Relaxed surfaces of Sc2SiAl5 (P4/mmm)

Miller indices refer to the conventional cell with roughly a = 4.0 Å, c = 8.1 Å. A slab's termination, or an adsorbate's site, needn't be the most stable one. Unless it was free, the lattice is the bulk crystal's, which may come from another functional.

A (112) slab (25 Al, 10 Sc and 5 Si atoms), relaxed in r2SCAN+rVV10:
40
Lattice="5.7131 0 0 0 9.9259 0 0 0 24.2571" pbc="T T F"
Al 1.43 4.105 7.242
Al 4.283 4.105 7.242
Al 0 1.661 7.257
Al 1.463 9.043 7.281
Al 4.25 9.043 7.281
Sc 2.857 1.635 7.409
Si 2.857 6.585 7.464
Sc 0 6.551 7.571
Al 1.403 2.497 9.691
Al 4.31 2.497 9.691
Al 2.857 9.925 9.725
Sc 0 0.009 9.779
Si 0 4.93 9.794
Al 1.453 7.478 9.785
Al 4.261 7.478 9.785
Sc 2.857 4.955 9.859
Al 1.426 0.862 12.085
Al 4.287 0.862 12.085
Sc 0 3.349 12.129
Si 2.857 3.349 12.129
Al 0 8.312 12.129
Sc 2.857 8.312 12.129
Al 1.426 5.836 12.172
Al 4.287 5.836 12.172
Sc 2.857 1.743 14.398
Si 0 1.768 14.463
Sc 0 6.69 14.478
Al 2.857 6.7 14.532
Al 1.453 9.147 14.472
Al 4.261 9.147 14.472
Al 1.403 4.201 14.566
Al 4.31 4.201 14.566
Sc 0 0.147 16.686
Si 2.857 0.113 16.793
Sc 2.857 5.063 16.848
Al 1.43 2.593 17.015
Al 4.283 2.593 17.015
Al 0 5.037 17
Al 1.463 7.581 16.976
Al 4.25 7.581 16.976

A (001) slab (10 Al, 4 Sc and 2 Si atoms), relaxed in r2SCAN+rVV10 with the first 8 atoms held:
16
Lattice="4.0398 0 0 0 4.0398 0 0 0 29.0929" pbc="T T F"
Sc 0 0 11.508
Al 2.02 2.02 11.508
Al 2.02 0 13.526
Al 0 2.02 13.526
Sc 0 0 15.567
Si 2.02 2.02 15.567
Al 2.02 0 17.608
Al 0 2.02 17.608
Sc 0 0 7.432
Si 2.02 2.02 7.57
Al 2.02 0 9.475
Al 0 2.02 9.475
Sc 0 0 19.608
Al 2.02 2.02 19.672
Al 2.02 0 21.717
Al 0 2.02 21.717

A (113) slab (60 Al, 24 Sc and 12 Si atoms), relaxed in r2SCAN+rVV10:
96
Lattice="5.7131 0 0 0 23.607 0 0 0 26.6861" pbc="T T F"
Si 2.857 0.122 7.607
Sc 0 23.419 7.588
Al 1.461 2.377 7.798
Al 4.252 2.377 7.798
Al 1.39 14.248 7.932
Al 4.324 14.248 7.932
Al 2.857 16.669 8.176
Al 0 4.903 8.251
Sc 2.857 4.847 8.417
Sc 0 16.667 8.391
Al 1.427 7.295 8.705
Al 4.286 7.295 8.705
Al 1.442 19.081 8.705
Al 4.272 19.081 8.705
Si 0 21.348 9.347
Si 2.857 9.715 9.41
Sc 2.857 21.504 9.372
Sc 0 9.627 9.499
Al 1.434 12.107 9.779
Al 4.279 12.107 9.779
Al 1.455 0.376 9.919
Al 4.258 0.376 9.919
Sc 0 2.786 10.399
Al 2.857 2.772 10.356
Al 0 14.569 10.371
Sc 2.857 14.56 10.385
Al 1.403 5.237 10.813
Al 4.31 5.237 10.813
Al 1.46 17.031 10.783
Al 4.253 17.031 10.783
Si 2.857 19.43 11.34
Si 0 7.601 11.359
Sc 2.857 7.624 11.428
Sc 0 19.415 11.39
Al 1.442 10.086 11.881
Al 4.271 10.086 11.881
Al 1.426 21.876 11.855
Al 4.287 21.876 11.855
Al 2.857 12.491 12.296
Al 0 0.734 12.38
Sc 2.857 0.718 12.382
Sc 0 12.498 12.371
Al 1.427 3.158 12.835
Al 4.286 3.158 12.835
Al 1.435 14.936 12.815
Al 4.278 14.936 12.815
Si 0 17.383 13.328
Sc 2.857 17.378 13.329
Sc 0 5.589 13.357
Si 2.857 5.583 13.358
Al 1.421 8.031 13.871
Al 4.292 8.031 13.871
Al 1.429 19.809 13.851
Al 4.284 19.809 13.851
Sc 2.857 10.469 14.315
Sc 0 22.249 14.304
Al 2.857 22.233 14.306
Al 0 10.476 14.39
Al 1.43 1.091 14.831
Al 4.283 1.091 14.831
Al 1.415 12.881 14.805
Al 4.298 12.881 14.805
Si 0 3.537 15.346
Sc 2.857 3.552 15.296
Sc 0 15.343 15.258
Si 2.857 15.366 15.327
Al 1.396 5.936 15.903
Al 4.317 5.936 15.903
Al 1.454 17.73 15.874
Al 4.259 17.73 15.874
Sc 0 8.407 16.302
Al 2.857 8.398 16.315
Al 0 20.195 16.331
Sc 2.857 20.181 16.287
Al 1.401 22.591 16.767
Al 4.312 22.591 16.767
Al 1.422 10.86 16.907
Al 4.291 10.86 16.907
Sc 2.857 13.34 17.188
Sc 0 1.463 17.314
Si 2.857 1.619 17.34
Si 0 13.252 17.276
Al 1.415 3.886 17.981
Al 4.298 3.886 17.981
Al 1.429 15.672 17.982
Al 4.284 15.672 17.982
Sc 2.857 6.3 18.295
Sc 0 18.12 18.269
Al 2.857 18.064 18.435
Al 0 6.297 18.51
Al 1.467 8.719 18.754
Al 4.246 8.719 18.754
Al 1.395 20.59 18.888
Al 4.318 20.59 18.888
Si 0 22.845 19.079
Sc 2.857 23.155 19.098

A (111) slab (40 Al, 16 Sc and 8 Si atoms), relaxed in r2SCAN+rVV10:
64
Lattice="5.7131 0 0 0 17.2097 0 0 0 25.6783" pbc="T T F"
Si 2.857 16.976 7.541
Sc 0 17.15 7.554
Al 1.435 14.726 7.956
Al 4.278 14.726 7.956
Al 1.515 6.309 8.18
Al 4.198 6.309 8.18
Al 2.857 3.922 8.623
Al 0 12.343 8.553
Sc 2.857 12.357 8.736
Sc 0 3.892 8.755
Al 1.462 9.934 9.294
Al 4.251 9.934 9.294
Al 1.469 1.499 9.353
Al 4.244 1.499 9.353
Si 2.857 7.67 10.137
Si 0 16.233 10.147
Sc 2.857 16.266 10.232
Sc 0 7.655 10.307
Al 1.397 13.83 10.683
Al 4.316 13.83 10.683
Al 1.467 5.263 10.802
Al 4.247 5.263 10.802
Al 0 2.886 11.442
Al 2.857 11.444 11.434
Sc 2.857 2.868 11.496
Sc 0 11.459 11.458
Al 1.412 0.515 12.159
Al 4.301 0.515 12.159
Al 1.437 9.125 12.22
Al 4.276 9.125 12.22
Sc 0 15.305 12.776
Si 2.857 15.315 12.798
Si 0 6.706 12.88
Sc 2.857 6.716 12.902
Al 1.445 4.297 13.519
Al 4.268 4.297 13.519
Al 1.419 12.896 13.458
Al 4.294 12.896 13.458
Sc 0 1.944 14.182
Al 2.857 1.926 14.236
Al 0 10.577 14.244
Sc 2.857 10.563 14.221
Al 1.39 16.759 14.876
Al 4.323 16.759 14.876
Al 1.459 8.192 14.995
Al 4.254 8.192 14.995
Sc 0 5.755 15.446
Sc 2.857 14.366 15.371
Si 2.857 5.788 15.532
Si 0 14.352 15.541
Al 1.387 3.313 16.325
Al 4.326 3.313 16.325
Al 1.394 12.088 16.385
Al 4.319 12.088 16.385
Sc 2.857 0.919 16.923
Sc 0 9.664 16.942
Al 0 0.89 17.055
Al 2.857 9.678 17.125
Al 1.342 15.713 17.498
Al 4.371 15.713 17.498
Al 1.422 7.295 17.722
Al 4.291 7.295 17.722
Sc 2.857 4.872 18.125
Si 0 5.046 18.137
